Relaxed crystal structures

Ba2HfTaO6 (Fm-3m), relaxed in r2SCAN+rVV10:
{"group": "Fm-3m", "cell": {"a": 8.242}, "sites": [["Ba", "8c", 0.25, 0.25, 0.25], ["Ta", "4a", 0, 0, 0], ["Hf", "4b", 0.5, 0.5, 0.5], ["O", "24e", 0.2457, 0, 0]]}

Ca2Ta2O6F (Fd-3m), relaxed in r2SCAN+rVV10:
{"group": "Fd-3m", "origin": 2, "cell": {"a": 10.299}, "sites": [["Ca", "16d", 0.5, 0.5, 0.5], ["Ta", "16c", 0, 0, 0], ["O", "48f", 0.3342, 0.125, 0.125], ["F", "8b", 0.375, 0.375, 0.375]]}

TaOF2 (P4/mmm), relaxed in r2SCAN+rVV10:
{"group": "P4/mmm", "cell": {"a": 4.084, "c": 3.846}, "sites": [["Ta", "1a", 0, 0, 0], ["O", "1b", 0, 0, 0.5], ["F", "2f", 0, 0.5, 0]]}

Li3SrTa4O12 (Im-3), relaxed in r2SCAN+rVV10:
{"group": "Im-3", "cell": {"a": 7.625}, "sites": [["Sr", "2a", 0, 0, 0], ["Li", "6b", 0, 0.5, 0.5], ["Ta", "8c", 0.25, 0.25, 0.25], ["O", "24g", 0, 0.2961, 0.1896]]}

Ba2MgTaO6 (Fm-3m), relaxed in r2SCAN+rVV10:
{"group": "Fm-3m", "cell": {"a": 8.168}, "sites": [["Ba", "8c", 0.25, 0.25, 0.25], ["Ta", "4a", 0, 0, 0], ["Mg", "4b", 0.5, 0.5, 0.5], ["O", "24e", 0.2434, 0, 0]]}

Ba2ZnTaO6 (Fm-3m), relaxed in r2SCAN+rVV10:
{"group": "Fm-3m", "cell": {"a": 8.128}, "sites": [["Ba", "8c", 0.25, 0.25, 0.25], ["Ta", "4a", 0, 0, 0], ["Zn", "4b", 0.5, 0.5, 0.5], ["O", "24e", 0.2439, 0, 0]]}

Ba2CdTaO6 (Fm-3m), relaxed in r2SCAN+rVV10:
{"group": "Fm-3m", "cell": {"a": 8.346}, "sites": [["Ba", "8c", 0.25, 0.25, 0.25], ["Ta", "4a", 0, 0, 0], ["Cd", "4b", 0.5, 0.5, 0.5], ["O", "24e", 0.2363, 0, 0]]}

Ba2HgTaO6 (Fm-3m), relaxed in r2SCAN+rVV10:
{"group": "Fm-3m", "cell": {"a": 8.399}, "sites": [["Ba", "8c", 0.25, 0.25, 0.25], ["Ta", "4a", 0, 0, 0], ["Hg", "4b", 0.5, 0.5, 0.5], ["O", "24e", 0.2345, 0, 0]]}

Sr2ZnTaO6 (R-3), relaxed in r2SCAN+D3:
{"group": "R-3", "cell": {"a": 5.626, "c": 13.623}, "sites": [["Sr", "6c", 0, 0, 0.2506], ["Ta", "3a", 0, 0, 0], ["Zn", "3b", 0, 0, 0.5], ["O", "18f", 0.2066, 0.328, 0.0825]]}

Sr2HgTaO6 (P-1), relaxed in r2SCAN+D3:
{"group": "P-1", "cell": {"a": 5.867, "b": 6.042, "c": 7.93, "alpha": 90.18, "beta": 90.27, "gamma": 95.59}, "sites": [["Sr", "2i", 0.0021, 0.549, 0.7524], ["Sr", "2i", 0.4822, 0.947, 0.25], ["Hg", "1a", 0, 0, 0], ["Hg", "1h", 0.5, 0.5, 0.5], ["Ta", "1b", 0, 0, 0.5], ["Ta", "1e", 0.5, 0.5, 0], ["O", "2i", 0.093, 0.9652, 0.741], ["O", "2i", 0.1616, 0.7397, 0.4485], ["O", "2i", 0.2355, 0.6671, 0.0383], ["O", "2i", 0.2933, 0.1874, 0.4563], ["O", "2i", 0.3144, 0.2114, 0.0486], ["O", "2i", 0.4098, 0.4627, 0.7585]]}

Ba2PbTaO6 (R-3), relaxed in LDA:
{"group": "R-3", "cell": {"a": 5.995, "c": 14.372}, "sites": [["Ba", "6c", 0, 0, 0.2489], ["Ta", "3a", 0, 0, 0], ["Pb", "3b", 0, 0, 0.5], ["O", "18f", 0.2111, 0.3039, 0.0787]]}

Ba2HgTaO6 (R-3), relaxed in r2SCAN+rVV10:
{"group": "R-3", "cell": {"a": 5.955, "c": 14.457}, "sites": [["Ba", "6c", 0, 0, 0.2501], ["Ta", "3a", 0, 0, 0], ["Hg", "3b", 0, 0, 0.5], ["O", "18f", 0.19, 0.3106, 0.0785]]}

Sr2ZnTaO6 (I4/m), relaxed in r2SCAN+rVV10:
{"group": "I4/m", "cell": {"a": 5.566, "c": 8.034}, "sites": [["Sr", "4d", 0, 0.5, 0.25], ["Ta", "2a", 0, 0, 0], ["Zn", "2b", 0, 0, 0.5], ["O", "4e", 0, 0, 0.2453], ["O", "8h", 0.2074, 0.2865, 0]]}

Ba2CdTaO6 (Fm-3m), relaxed in r2SCAN+D3:
{"group": "Fm-3m", "cell": {"a": 8.352}, "sites": [["Ba", "8c", 0.25, 0.25, 0.25], ["Ta", "4a", 0, 0, 0], ["Cd", "4b", 0.5, 0.5, 0.5], ["O", "24e", 0.2362, 0, 0]]}

Sr2TiTaO6 (Fm-3m), relaxed in r2SCAN+rVV10:
{"group": "Fm-3m", "cell": {"a": 7.928}, "sites": [["Sr", "8c", 0.25, 0.25, 0.25], ["Ta", "4a", 0, 0, 0], ["Ti", "4b", 0.5, 0.5, 0.5], ["O", "24e", 0.2506, 0, 0]]}

Sr2TiTaO6 (I4/m), relaxed in r2SCAN+D3:
{"group": "I4/m", "cell": {"a": 5.591, "c": 7.947}, "sites": [["Sr", "4d", 0, 0.5, 0.25], ["Ta", "2a", 0, 0, 0], ["Ti", "2b", 0, 0, 0.5], ["O", "4e", 0, 0, 0.2504], ["O", "8h", 0.2269, 0.274, 0]]}
